Relaxed crystal structures

Eu3AuO6 (P-1), relaxed in r2SCAN:
{"group": "P-1", "cell": {"a": 3.732, "b": 5.598, "c": 7.017, "alpha": 91.09, "beta": 103.28, "gamma": 90.82}, "sites": [["Eu", "1a", 0, 0, 0], ["Eu", "2i", 0.3867, 0.4741, 0.7313], ["Au", "1b", 0, 0, 0.5], ["O", "2i", 0.1268, 0.7885, 0.2942], ["O", "2i", 0.1601, 0.2976, 0.3834], ["O", "2i", 0.4857, 0.7456, 0.98]]}

La3AuO6 (P2/m), relaxed in r2SCAN:
{"group": "P2/m", "cell": {"a": 3.993, "b": 5.75, "c": 6.978, "beta": 104.17}, "sites": [["La", "1a", 0, 0, 0], ["La", "2n", 0.3859, 0.5, 0.726], ["Au", "1c", 0, 0, 0.5], ["O", "2j", 0.5, 0.2536, 0], ["O", "4o", 0.1378, 0.2494, 0.3335]]}

Y3AuO6 (P-1), no spin, relaxed in r2SCAN:
{"group": "P-1", "cell": {"a": 3.58, "b": 5.53, "c": 7.016, "alpha": 90.01, "beta": 102.73, "gamma": 91.22}, "sites": [["Y", "1a", 0, 0, 0], ["Y", "2i", 0.3888, 0.4694, 0.7357], ["Au", "1b", 0, 0, 0.5], ["O", "2i", 0.1273, 0.7985, 0.2879], ["O", "2i", 0.1641, 0.3134, 0.393], ["O", "2i", 0.478, 0.7439, 0.9717]]}

AuAc3O6 (P2/m), relaxed in r2SCAN:
{"group": "P2/m", "cell": {"a": 4.155, "b": 5.884, "c": 7.173, "beta": 104.04}, "sites": [["Ac", "1a", 0, 0, 0], ["Ac", "2n", 0.3874, 0.5, 0.7218], ["Au", "1c", 0, 0, 0.5], ["O", "2j", 0.5, 0.2546, 0], ["O", "4o", 0.1338, 0.2459, 0.3376]]}

Sr5Au2O8 (I4/mmm), relaxed in r2SCAN:
{"group": "I4/mmm", "cell": {"a": 8.53, "c": 6.639}, "sites": [["Sr", "2a", 0, 0, 0], ["Sr", "8f", 0.25, 0.25, 0.25], ["Au", "4c", 0, 0.5, 0], ["O", "8i", 0.2659, 0, 0], ["O", "8j", 0.2364, 0.5, 0]]}
